Relaxed crystal structures

FeSiP3O11 (R-3c), relaxed in r2SCAN+U:
{"group": "R-3c", "cell": {"a": 8.326, "c": 39.23}, "sites": [["Fe", "12c", 0, 0, 0.158], ["Si", "12c", 0, 0, 0.0402], ["P", "36f", 0.0005, 0.2945, 0.2133], ["O", "6b", 0, 0, 0], ["O", "18e", 0.2101, 0, 0.25], ["O", "36f", 0.0434, 0.2016, 0.5534], ["O", "36f", 0.0771, 0.2199, 0.8719], ["O", "36f", 0.0898, 0.2256, 0.1887]]}

FeSi3O8 (P2), relaxed in r2SCAN+U:
{"group": "P2", "cell": {"a": 4.87, "b": 7.695, "c": 4.975, "beta": 94.04}, "sites": [["Fe", "1a", 0, 0, 0], ["Si", "1b", 0, 0.7289, 0.5], ["Si", "1c", 0.5, 0.2575, 0], ["Si", "1d", 0.5, 0.4882, 0.5], ["O", "2e", 0.1021, 0.8486, 0.2605], ["O", "2e", 0.2514, 0.138, 0.8638], ["O", "2e", 0.256, 0.6074, 0.6034], ["O", "2e", 0.3883, 0.3722, 0.2433]]}

Fe4Si5O5(PO4)(P2O7)5 (P1), relaxed in r2SCAN+U:
{"group": "P1", "cell": {"a": 8.316, "b": 8.34, "c": 13.99, "alpha": 107.35, "beta": 72.9, "gamma": 119.68}, "sites": [["Fe", "1a", 0.842, 0.158, 0.474], ["Fe", "1a", 0.1572, 0.8362, 0.5263], ["Fe", "1a", 0.6508, 0.338, 0.0296], ["Fe", "1a", 0.3327, 0.6531, 0.9776], ["Si", "1a", 0.9531, 0.0365, 0.1239], ["Si", "1a", 0.0325, 0.9556, 0.8843], ["Si", "1a", 0.5363, 0.4578, 0.3841], ["Si", "1a", 0.4508, 0.5294, 0.6243], ["Si", "1a", 0.7723, 0.9083, 0.6516], ["P", "1a", 0.2129, 0.0793, 0.3623], ["P", "1a", 0.0743, 0.5039, 0.6428], ["P", "1a", 0.9163, 0.4905, 0.3617], ["P", "1a", 0.4842, 0.2039, 0.6423], ["P", "1a", 0.5051, 0.7829, 0.3624], ["P", "1a", 0.4104, 0.2808, 0.8628], ["P", "1a", 0.5747, 0.71, 0.1431], ["P", "1a", -0.0015, 0.5757, 0.8625], ["P", "1a", 0.9853, 0.4145, 0.1425], ["P", "1a", 0.7036, 0.9912, 0.8686], ["P", "1a", 0.2793, 0.0034, 0.1433], ["O", "1a", -0.0025, -0.0027, 0.0041], ["O", "1a", 0.495, 0.4977, 0.5039], ["O", "1a", 0.5307, 0.2456, 0.7528], ["O", "1a", 0.4557, 0.7458, 0.2534], ["O", "1a", 0.7373, 0.039, 0.7616], ["O", "1a", 0.2488, 0.9587, 0.2529], ["O", "1a", 0.9526, 0.4575, 0.752], ["O", "1a", 0.0346, 0.535, 0.252], ["O", "1a", 0.3879, 0.3337, 0.6583], ["O", "1a", 0.5937, 0.6447, 0.3432], ["O", "1a", 0.6319, 0.6948, 0.6689], ["O", "1a", 0.3502, 0.2858, 0.3431], ["O", "1a", 0.2799, 0.5882, 0.6632], ["O", "1a", 0.7083, 0.4017, 0.3437], ["O", "1a", 0.8432, 0.9005, 0.846], ["O", "1a", 0.1393, 0.0918, 0.1655], ["O", "1a", 0.2037, 0.1408, 0.8427], ["O", "1a", 0.7816, 0.849, 0.1626], ["O", "1a", 0.0866, 0.7826, 0.8435], ["O", "1a", 0.8966, 0.2081, 0.1626], ["O", "1a", 0.0459, 0.6499, 0.6183], ["O", "1a", 0.9469, 0.346, 0.3859], ["O", "1a", 0.3446, 0.0026, 0.6185], ["O", "1a", 0.6485, 0.9815, 0.3863], ["O", "1a", -0.0112, 0.9504, 0.6112], ["O", "1a", 0.0144, 0.0509, 0.3854], ["O", "1a", 0.1442, 0.5462, 0.8866], ["O", "1a", 0.8397, 0.4465, 0.1204], ["O", "1a", 0.5057, 0.8465, 0.8935], ["O", "1a", 0.4764, 0.1484, 0.1184], ["O", "1a", 0.4376, 0.4784, 0.8869], ["O", "1a", 0.546, 0.512, 0.1189], ["O", "1a", 0.7374, 0.9586, 0.5596], ["O", "1a", 0.2762, 0.0334, 0.4361], ["O", "1a", 0.0302, 0.3228, 0.5681], ["O", "1a", 0.9632, 0.6733, 0.4349], ["O", "1a", 0.6673, 0.2673, 0.5695], ["O", "1a", 0.3232, 0.7187, 0.4363], ["O", "1a", 0.4582, 0.2182, 0.936], ["O", "1a", 0.5266, 0.7728, 0.0703], ["O", "1a", 0.816, 0.5293, 0.9357], ["O", "1a", 0.1666, 0.4579, 0.0684], ["O", "1a", 0.7701, 0.1704, 0.9448], ["O", "1a", 0.213, 0.8202, 0.0705]]}

FeSiO4 (Cmcm), relaxed in r2SCAN+U:
{"group": "Cmcm", "cell": {"a": 5.337, "b": 7.654, "c": 6.151}, "sites": [["Fe", "4a", 0, 0, 0], ["Si", "4c", 0, 0.3518, 0.25], ["O", "8f", 0, 0.2329, 0.0321], ["O", "8g", 0.2512, 0.4763, 0.25]]}

FeSiO4 (C2/c), relaxed in r2SCAN+U:
{"group": "C2/c", "cell": {"a": 5.337, "b": 7.675, "c": 6.182, "beta": 93.57}, "sites": [["Fe", "4a", 0, 0, 0], ["Si", "4e", 0, 0.3498, 0.25], ["O", "8f", 0.0004, 0.2319, 0.0333], ["O", "8f", 0.2507, 0.4757, 0.2602]]}

Fe2SiO4(PO4) (Pmma), relaxed in r2SCAN+U:
{"group": "Pmma", "cell": {"a": 6.234, "b": 5.298, "c": 7.761}, "sites": [["Fe", "2a", 0, 0, 0], ["Fe", "2d", 0, 0.5, 0.5], ["Si", "2e", 0.25, 0, 0.3499], ["P", "2f", 0.25, 0.5, 0.8543], ["O", "4i", 0.0371, 0, 0.2288], ["O", "4j", 0.0457, 0.5, 0.7502], ["O", "4k", 0.25, 0.2529, 0.4695], ["O", "4k", 0.25, 0.2591, 0.9743]]}

FeSi2O6 (C2), relaxed in r2SCAN+U:
{"group": "C2", "cell": {"a": 8.892, "b": 4.861, "c": 5.64, "beta": 90.54}, "sites": [["Fe", "2a", 0, 0.47, 0], ["Si", "4c", 0.274, 0.2756, 0.3422], ["O", "4c", 0.1637, 0.3008, 0.1113], ["O", "4c", 0.0652, 0.6588, 0.7463], ["O", "4c", 0.2997, 0.5732, 0.4624]]}

FeSi2O6 (C2/c), relaxed in r2SCAN+U:
{"group": "C2/c", "cell": {"a": 5.167, "b": 9.11, "c": 18.861, "beta": 94.33}, "sites": [["Fe", "8f", 0.2332, 0.0785, 0.0001], ["Si", "8f", 0.1097, 0.4161, 0.645], ["Si", "8f", 0.1259, 0.2581, 0.1446], ["O", "8f", 0.0561, 0.4329, 0.5583], ["O", "8f", 0.067, 0.0504, 0.5545], ["O", "8f", 0.1437, 0.3471, 0.8228], ["O", "8f", 0.1467, 0.1901, 0.3359], ["O", "8f", 0.144, 0.2646, 0.0581], ["O", "8f", 0.1623, 0.4213, 0.1771]]}
